Relaxed structures: amorphous B80H10N10 at 2.614 g/cm³

A learned potential made each cell by melting and quenching, and DFT then relaxed it at 0 K.

A cell of the glass, at a fixed density (88 B, 11 H and 11 N atoms), relaxed in r2SCAN+rVV10:
110
Lattice="8.9179 0 0 0 8.9179 0 0 0 8.9179" pbc="T T T"
B 3.193 1.862 0.104
B 1.805 1 0.227
H 0.003 2.57 0.326
B 4.551 5.449 0.41
B 1.355 2.684 0.506
H 5.95 5.604 0.584
N 4.066 4.174 0.739
B 4.255 8.115 0.701
H 8.26 8.62 0.769
B 7.024 2.005 0.856
B 8.059 3.456 0.925
B 0.907 6.581 0.987
B 3.235 0.434 1.088
B 8.353 7.382 1.092
H 1.931 4.932 1.487
B 4.074 6.585 1.507
B 3.908 1.933 1.69
B 1.668 0.265 1.752
B 5.556 2.339 1.831
N 1.028 5.306 1.776
B 5.448 7.457 1.858
N 1.37 2.966 2.009
H 6.573 4.686 1.987
B 7.007 6.899 1.974
B 4.309 3.652 2.088
B 0.291 4.051 2.195
B 0.795 7.861 2.192
B 6.616 1.097 2.336
B 7.19 2.644 2.382
B 1.042 1.6 2.493
B 2.883 1.028 2.68
B 2.75 2.859 2.728
H 6.947 5.871 2.747
B 6.108 3.904 2.768
B 1.496 6.413 2.756
B 8.104 7.792 2.767
B 6.515 8.426 2.798
B 3.072 6.052 2.857
B 4.64 6.428 3.114
H 8.844 0.271 3.36
B 3.333 4.401 3.379
B 4.94 4.836 3.528
B 5.014 8.072 3.547
N 0.06 1.263 3.59
B 7.551 1.742 3.732
N 8.877 4.111 3.73
B 7.626 6.515 3.793
B 0.358 7.182 3.849
B 3.622 0.127 3.892
B 7.547 3.436 3.892
B 3.399 7.339 3.884
B 2.606 1.497 4.359
B 2.654 3.286 4.449
B 8.885 5.454 4.46
B 6.163 4.241 4.645
B 6.358 8.256 4.611
B 5.039 0.364 4.75
B 0.955 1.219 4.826
B 1.086 3.679 4.889
B 4.134 4.232 5.002
B 6.586 0.924 5.051
B 7.166 5.573 5.139
B 0.543 8.251 5.247
B 6.888 2.578 5.252
B 3.211 6.864 5.409
B 3.599 0.721 5.565
N 0.924 5.026 5.601
N 0.627 2.436 5.735
B 3.556 2.53 5.746
B 6.549 7.05 5.82
B 7.752 8.584 5.795
B 5.343 3.206 5.91
B 5.041 1.508 6.055
B 2.023 5.844 6.131
B 1.846 0.182 6.161
B 3.661 5.425 6.226
B 1.829 7.471 6.168
B 4.69 6.934 6.27
B 8.233 2.669 6.428
B 8.483 5.134 6.374
B 3.367 8.221 6.52
B 7.213 1.25 6.632
B 1.575 1.887 6.786
B 4.096 3.935 6.909
N 8.135 3.88 7.151
B 7.722 7.412 7.163
N 8.689 6.264 7.415
B 8.274 0.216 7.476
B 2.806 2.866 7.495
B 5.983 6.94 7.513
B 5.496 1.084 7.577
B 5.61 3.726 7.61
B 1.245 6.577 7.561
B 0.932 0.682 7.665
B 4.45 5.89 7.682
H 0.834 3.914 7.776
B 4.341 7.855 7.854
N 1.717 3.704 8.292
B 7.187 4.002 8.314
B 6 5.396 8.275
H 8.36 5.897 8.319
B 6.87 0.921 8.427
H 1.556 8.828 8.4
B 5.89 2.42 8.648
B 4.211 3.191 8.613
H 2.12 4.582 8.62
B 5.705 8.492 8.587
B 7.447 8.237 8.717
N 1.885 6.67 8.788
B 3.376 6.751 8.909

A cell of the glass, at a fixed density (88 B, 11 H and 11 N atoms), relaxed in r2SCAN+rVV10:
110
Lattice="8.9179 0 0 0 8.9179 0 0 0 8.9179" pbc="T T T"
B 5.66 8.767 0.134
B 8.329 1.873 0.213
B 8.79 5.902 0.186
B 8.691 7.792 0.19
B 5.131 1.4 0.418
B 2.276 2.353 0.444
B 3.197 4.859 0.387
B 2.005 0.641 0.488
B 0.318 0.426 0.685
B 1.537 5.725 0.91
B 0.298 4.467 0.969
B 4.789 7.551 1.095
B 1.873 3.887 1.232
B 7.678 6.848 1.173
B 6.53 4.231 1.318
B 4.339 6 1.28
B 6.459 8.066 1.366
B 5.84 2.418 1.509
B 7.61 2.668 1.548
B 6.011 6.46 1.716
B 4.092 4.489 1.847
B 5.51 0.651 1.959
B 1.368 0.951 2.015
B 8.583 8.107 2.012
B 8.414 1.054 2.134
B 8.111 4.248 2.119
B 3.454 7.251 2.108
N 5.299 3.663 2.155
B 1.904 6.609 2.321
B 2.005 2.581 2.362
B 7.326 5.69 2.388
B 2.422 8.645 2.636
B 4.224 8.671 2.628
B 6.799 1.643 2.713
B 7.103 0.001 2.792
B 3.445 5.684 2.922
B 2.801 4.056 2.964
B 0.878 7.707 3.149
B 0.616 1.961 3.214
N 3.089 2.688 3.285
B 8.311 3.173 3.325
B 6.023 6.49 3.504
B 5.694 3.626 3.592
B 8.468 5.083 3.624
N 6.847 2.66 3.817
B 0.968 6.071 3.852
B 3.482 0.166 4.095
B 4.946 7.861 4.073
B 4.462 6.217 4.158
B 6.651 8.023 4.192
B 1.756 8.873 4.218
B 2.464 5.175 4.26
B 3.695 1.876 4.367
H 4.854 2.418 4.402
B 5.608 5.044 4.442
N 1.018 1.255 4.524
B 7.264 5.748 4.657
H 0.081 0.966 4.799
B 0.941 7.543 4.893
H 0.799 3.923 5.126
H 2.679 4.146 5.101
B 7.054 2.367 5.194
B 2.029 6.344 5.377
H 7.508 1.305 5.461
B 4.109 7.312 5.453
B 2.543 8.061 5.499
B 7.392 7.499 5.599
H 5.488 1.464 5.839
B 1.52 1.979 5.83
N 3.109 2.114 5.813
H 8.674 3.074 5.934
B 6.353 4.738 5.882
B 4.657 5.521 5.892
N 8.785 8.006 5.859
B 5.644 8.245 5.92
N 0.75 3.319 5.956
B 3.067 5.017 5.967
N 6.755 3.329 6.145
H 0.033 0.076 6.156
H 3.347 3.042 6.172
B 7.455 5.958 6.429
N 5.267 0.756 6.541
B 3.71 1.106 6.806
H 0.137 7.583 6.757
B 2.225 0.009 6.885
N 1.136 1.107 6.97
B 1.674 5.683 6.959
B 4.842 6.991 6.974
H 8.034 1.293 7.161
B 6.552 7.218 7.161
B 0.872 4.113 7.263
B 5.944 5.597 7.3
B 8.868 5.628 7.286
B 2.658 4.463 7.52
B 6.911 3.082 7.561
B 6.015 1.119 7.873
N 7.426 1.69 7.881
B 3.301 0.199 8.136
B 0.945 1.566 8.349
B 8.317 4.376 8.288
B 1.055 6.761 8.299
B 3.981 7.562 8.317
B 3.542 3.409 8.423
B 2.662 6.231 8.413
B 2.232 7.995 8.377
B 5.283 2.846 8.54
B 6.322 4.394 8.547
B 7.115 7.937 8.55
B 3.744 1.815 8.569
B 0.671 3.201 8.78

A cell of the glass, at a fixed density (88 B, 11 H and 11 N atoms), relaxed in r2SCAN+rVV10:
110
Lattice="8.9179 0 0 0 8.9179 0 0 0 8.9179" pbc="T T T"
B 5.222 7.65 0.195
B 2.673 6.138 0.348
B 1.76 2.05 0.401
B 5.887 3.321 0.387
B 5.247 4.836 0.357
B 1.229 3.749 0.477
B 4.213 0.242 0.623
B 2.386 0.461 0.604
B 7.024 4.638 0.568
B 7.626 6.3 0.785
B 1.039 6.823 0.79
B 4.27 3.577 1.026
B 3.644 7.538 0.955
B 2.664 4.543 1.067
N 6.477 7.314 1.081
N 8.275 2.077 1.233
B 0.882 8.604 1.159
B 8.188 0.594 1.633
B 7.22 3.114 1.575
B 0.703 2.614 1.725
B 4.175 5.143 1.691
B 6.739 8.7 1.684
B 5.433 0.906 1.782
H 6.021 6.802 1.842
B 5.567 2.586 1.947
B 0.221 5.816 2.047
B 1.807 1.316 2.089
B 1.153 4.248 2.107
B 7.662 4.993 2.173
B 3.991 0.48 2.42
H 3.489 2.445 2.42
B 1.042 7.315 2.444
B 3.621 7.794 2.635
B 0.452 0.131 2.813
N 3.111 1.597 2.878
B 5.719 8.722 3.047
H 5.336 3.156 3.138
B 6.623 3.467 3.16
B 7.589 8.865 3.188
N 2.297 7.328 3.292
B 3.746 4.968 3.357
N 4.936 7.378 3.368
B 2.095 4.531 3.47
B 5.215 5.888 3.464
H 3.286 3.804 3.603
B 6.714 5.098 3.56
B 8.265 5.941 3.649
B 8.615 7.671 3.81
B 2.632 6.089 3.997
B 1.457 8.354 4.074
H 1.022 2.42 4.234
H 7.016 2.616 4.158
B 3.301 1.725 4.405
B 6.514 0.384 4.529
B 5.072 8.245 4.589
H 8.705 3.269 4.75
N 1.68 5.142 4.754
H 8.913 0.938 4.911
B 4.301 5.391 4.94
B 0.238 5.25 5.006
B 6.05 5.627 5
B 2.223 0.503 5.108
B 1.881 2.255 5.055
B 3.87 0.289 5.205
B 6.442 1.933 5.19
B 8.285 6.694 5.278
B 4.639 1.855 5.475
N 8.591 3.956 5.501
B 0.511 8.006 5.527
H 7.584 4.067 5.639
B 2.763 5.904 5.666
N 6.858 6.694 5.724
B 6.36 8.088 5.778
N 8.89 0.525 5.853
B 7.395 0.621 6.102
B 5.425 4.516 6.179
B 4.721 8.04 6.182
B 5.683 2.915 6.346
B 3.705 4.682 6.415
B 1.265 1.156 6.519
N 1.653 2.691 6.452
H 4.197 6.961 6.452
B 1.951 7.132 6.526
B 0.316 6.812 6.735
B 2.531 0.029 6.774
B 0.426 3.505 6.752
B 4.086 0.588 6.886
B 7.108 2.109 6.897
B 6.516 5.817 6.951
B 2.936 3.335 7.15
B 4.33 2.267 7.182
H 2.568 7.842 7.427
B 5.618 8.52 7.486
N 8.298 2.721 7.598
B 4.961 5.302 7.612
B 5.134 6.919 7.553
B 6.837 0.722 7.886
B 0.652 4.745 7.881
B 5.857 2.357 8
B 1.369 6.295 8.021
B 7.765 5.577 8.113
B 2.329 4.708 8.227
B 1.185 0.746 8.318
B 4.969 0.985 8.27
B 8.24 3.984 8.399
B 8.689 7.178 8.411
B 8.739 1.767 8.684
B 2.964 3.154 8.84
B 8.323 8.88 8.761
B 4.337 6.226 8.898

A cell of the glass, at a fixed density (88 B, 11 H and 11 N atoms), relaxed in r2SCAN+rVV10:
110
Lattice="8.9179 0 0 0 8.9179 0 0 0 8.9179" pbc="T T T"
B 0.089 8.745 0.145
N 5.75 8.905 0.135
B 3.359 6.174 0.189
B 3.076 7.865 0.343
H 6.557 2.326 0.376
B 5.656 6.478 0.42
B 4.362 0.183 0.568
H 6.74 4.079 0.658
B 1.713 5.926 0.725
B 7.304 6.411 0.701
B 1.213 0.917 0.885
N 7.202 1.685 0.856
B 7.933 7.909 1.092
B 4.943 3.317 1.221
H 3.977 4.197 1.203
B 6.451 0.513 1.387
B 8.858 3.624 1.459
B 4.418 6.518 1.468
N 6.248 4.105 1.58
B 1.895 8.304 1.612
B 6.157 5.616 1.841
B 0.714 2.138 1.852
H 3.342 2.273 1.925
B 3.686 8.348 1.924
B 7.956 2.263 1.96
H 2.383 4.113 2.042
B 1.417 6.675 2.193
B 4.747 0.829 2.256
N 4.31 2.365 2.265
B 7.708 6.798 2.429
B 1.368 3.661 2.453
B 7.421 3.706 2.502
B 7.58 8.682 2.569
B 1.376 0.559 2.795
B 8.908 4.682 2.863
N 0.079 6.226 2.936
B 4.872 5.684 2.981
B 3.814 7.052 2.995
B 8.633 1.219 3.085
B 6.052 0.367 3.274
N 2.47 6.494 3.36
B 1.28 2.253 3.461
H 2.606 5.492 3.503
B 4.338 8.664 3.533
B 4.116 3.114 3.629
B 6.448 6.085 3.563
B 7.417 2.353 3.663
N 4.492 4.468 3.77
B 6.783 7.736 3.793
B 2.324 1.166 4.037
B 0.824 3.808 4.125
B 5.134 7.099 4.067
B 7.963 3.904 4.153
N 6.295 1.542 4.285
H 5.383 2.056 4.286
B 0.156 6.742 4.388
B 8.856 2.395 4.587
B 1.8 7.073 4.606
B 1.662 8.723 4.662
B 3.552 0.431 4.839
B 3.46 2.154 4.811
B 5.173 4.907 5.028
B 7.015 5.006 4.961
H 8.29 8.852 4.985
B 7.77 7.736 5.164
B 1.696 4.373 5.401
B 1.075 5.919 5.624
B 4.795 6.618 5.622
B 8.315 6.162 5.701
B 6.156 7.847 5.659
B 2.636 8.064 5.755
B 6.168 1.353 5.897
H 3.777 2.471 5.982
B 0.154 1.795 6.11
B 2.595 3.111 6.122
N 5.522 0.076 6.202
B 8.467 0.105 6.289
B 1.247 0.349 6.295
B 6.122 4.111 6.264
H 5.862 6.791 6.351
N 3.695 7.27 6.449
B 4.565 5.037 6.532
B 2.854 4.708 6.605
B 4.106 8.757 6.59
B 7.299 5.354 6.762
B 7.585 1.43 7.05
B 1.59 2.116 7.111
B 6.09 2.583 7.128
B 0.382 6.409 7.197
B 3.502 6.132 7.383
B 7.491 3.79 7.5
B 0.515 8.076 7.485
B 8.789 2.554 7.637
B 2.894 3.341 7.802
B 6.459 6.195 7.949
B 7.852 8.715 7.859
B 3.338 0.217 8.01
B 4.845 5.395 8.205
H 5.878 0.695 8.324
B 4.717 2.53 8.326
B 2.333 4.976 8.272
B 8.021 5.386 8.316
B 0.719 5.342 8.481
B 2.306 1.537 8.625
B 6.632 7.773 8.616
B 8.18 1.298 8.671
B 8.727 3.892 8.744
B 1.758 8.764 8.696
N 3.802 1.407 8.813
B 4.132 4.017 8.815

A cell of the glass, at a fixed density (88 B, 11 H and 11 N atoms), relaxed in r2SCAN+rVV10:
110
Lattice="8.9179 0 0 0 8.9179 0 0 0 8.9179" pbc="T T T"
B 7.293 2.178 0.056
B 7.447 3.835 0.122
B 1.513 4.847 0.149
B 4.101 5.818 0.287
B 3.702 7.489 0.299
B 3.189 4.52 0.421
B 8.406 1.116 0.548
B 6.632 6.941 0.526
B 2.353 8.331 0.527
B 5.178 8.301 0.454
B 2.958 1.709 0.772
B 1.148 2.035 0.936
B 5.672 5.216 0.921
B 8.523 8.367 0.955
B 5.25 1.043 1.053
H 8.293 5.493 1.246
B 3.728 0.243 1.288
B 0.706 3.822 1.276
N 8.229 4.461 1.258
B 5.066 6.797 1.266
N 7.567 7.441 1.536
B 3.227 3.239 1.583
B 1.124 8.113 1.637
B 2.166 4.721 1.686
B 2.105 0.589 1.874
B 0.3 0.725 1.916
H 6.794 1.379 2.184
H 5.61 3.554 2.191
N 5.974 4.514 2.244
N 5.797 1.363 2.324
H 4.216 3.058 2.36
H 7.472 2.895 2.505
B 7.476 4.063 2.477
B 1.719 3.235 2.739
B 2.279 5.862 2.855
B 4.702 6.776 2.896
B 3.451 0.045 3.018
B 1.425 7.268 3.032
B 7.5 7.433 3.015
H 7.88 1.739 3.226
N 8.657 1.08 3.308
B 5.248 5.26 3.331
H 1.119 5.988 3.276
B 5.244 0.651 3.442
B 3.437 2.946 3.424
B 2.346 1.403 3.455
N 8.251 4.57 3.679
B 3.124 7.365 3.675
B 3.685 5.753 3.787
B 0.814 1.964 3.906
B 6.23 6.654 3.934
B 0.688 3.796 3.977
B 2.389 4.472 4.005
B 7.905 6.031 3.992
B 0.089 7.338 4.017
B 6.278 8.42 4.102
B 8.107 8.775 4.097
B 3.805 1.407 4.155
H 6.69 2.69 4.239
B 4.267 4.287 4.281
H 7.722 4.15 4.456
B 1.885 1.419 5.141
B 0.731 2.705 5.367
B 6.678 2.901 5.407
B 1.344 4.269 5.446
B 6.893 6.071 5.377
B 2.897 7.55 5.389
B 8.589 6.467 5.531
B 5.923 7.434 5.492
B 0.062 8.137 5.521
B 5.297 3.816 5.617
B 7.13 8.82 5.554
B 4.056 4.813 5.836
B 3.762 1.562 5.918
B 6.625 4.651 6.049
B 1.646 8.732 5.968
B 8.267 2.608 6.233
N 0.375 5.271 6.193
B 6.896 1.422 6.267
B 5.327 2.248 6.345
B 4.415 7.363 6.266
B 2.651 4.346 6.469
B 3.09 6.13 6.46
B 3.582 8.887 6.453
B 4.046 3.178 6.741
B 7.349 7.257 6.652
B 2.28 1.192 6.761
B 8.14 4.309 6.774
B 1.498 5.82 7.038
B 7.164 0.102 7.287
B 8.148 1.452 7.568
B 1.28 0.072 7.657
B 6.808 5.099 7.684
B 3.954 6.63 7.753
B 4.394 8.237 7.789
B 8.405 3.086 7.855
B 2.352 3.807 7.987
N 7.079 6.503 8.015
H 4.829 5.811 8.099
B 5.823 0.341 8.188
B 2.13 2.075 8.249
B 5.18 2.969 8.181
B 8.615 8.869 8.219
H 8.83 6.054 8.312
N 0.947 6.171 8.418
B 0.908 3.226 8.6
N 6.047 4.29 8.684
N 5.825 1.754 8.792
B 3.608 2.981 8.754
B 0.953 7.693 8.821

A cell of the glass, at a fixed density (88 B, 11 H and 11 N atoms), relaxed in r2SCAN+rVV10:
110
Lattice="8.9179 0 0 0 8.9179 0 0 0 8.9179" pbc="T T T"
N 5.187 5.196 0.018
H 6.216 5.191 0.026
B 0.762 4.839 0.345
B 4.918 0.204 0.401
B 2.494 2.007 0.58
B 4.822 3.793 0.552
B 8.732 6.426 0.559
B 0.811 7.948 0.635
B 0.744 1.981 0.711
B 7.99 4.702 0.708
B 4.815 6.528 0.699
B 8.677 0.482 0.789
B 2.449 8.301 1.181
B 6.112 1.153 1.338
B 1.452 6.11 1.267
B 3.41 0.663 1.401
B 0.203 3.456 1.355
B 6.143 2.831 1.511
B 3.287 3.348 1.478
B 3.055 6.753 1.52
N 7.381 0.421 1.62
B 1.102 0.366 1.725
B 7.71 6.65 1.945
B 7.532 3.629 1.969
H 2.589 4.21 2.139
B 1.315 4.537 2.12
B 4.801 0.469 2.228
B 5.96 6.553 2.152
B 4.754 3.469 2.322
H 7.732 1.003 2.406
B 6.954 5.182 2.415
B 4.384 6.44 2.394
B 3.664 1.986 2.538
B 6.987 8.084 2.45
B 3.496 8.093 2.612
B 5.454 1.916 2.816
B 1.002 6.081 2.966
B 0.225 3.471 3.148
B 5.17 4.998 3.067
B 5.243 7.858 3.09
B 1.134 0.464 3.358
B 8.204 5.879 3.415
B 7.542 4.285 3.622
B 8.149 7.512 3.592
B 2.518 1.528 3.67
B 0.797 2.084 3.887
B 0.93 7.735 3.856
B 2.563 8.676 3.985
B 6.443 1.386 4.084
B 1.376 4.702 4.079
B 8.161 1.432 4.392
B 7.385 8.863 4.424
B 1.703 6.417 4.456
B 8.745 4.538 4.596
N 5.061 4.999 4.636
N 2.575 4.054 4.658
B 3.59 5.053 4.675
N 3.113 6.356 4.666
N 5.166 7.698 4.653
B 2.251 2.642 4.938
B 3.689 7.617 4.9
B 5.155 1.999 4.984
H 7.008 6.3 4.967
B 3.47 1.485 5.238
H 0.969 2.477 5.158
B 5.681 6.334 5.235
B 5.851 8.915 5.244
B 6.782 2.399 5.438
B 5.576 3.752 5.424
B 7.33 4.013 5.445
B 0.812 7.106 5.699
B 2.924 8.862 5.733
B 8.067 0.594 5.856
B 7.101 5.67 6.188
H 3.898 3.851 6.408
B 8.57 4.646 6.366
B 2.171 1.624 6.477
B 8.707 8.075 6.542
H 2.468 6.334 6.584
B 8.579 6.382 6.595
B 1.497 8.504 6.616
B 6.818 1.287 6.738
N 5.679 0.19 6.843
B 0.486 1.031 6.791
N 4.852 3.907 6.786
N 5.804 6.316 6.771
H 1.833 4.504 6.926
B 2.882 7.56 6.998
B 4.794 5.352 7.43
B 0.772 4.071 7.538
B 3.255 5.99 7.508
B 5.822 7.696 7.561
B 4.721 1.094 7.745
B 1.031 2.403 7.712
H 7.445 2.966 7.685
B 3.131 1.962 7.822
B 4.658 2.854 7.872
N 7.245 2.011 8.013
B 8.278 7.246 8.002
B 0.33 8.712 8.09
B 2.262 4.736 8.153
H 7.142 7.669 8.212
B 8.656 1.451 8.322
B 2.052 8.239 8.334
H 7.404 4.491 8.614
B 3.273 0.53 8.695
B 3.218 3.442 8.74
B 5.963 2.071 8.819
B 2.599 6.66 8.861
N 5.2 7.734 8.861
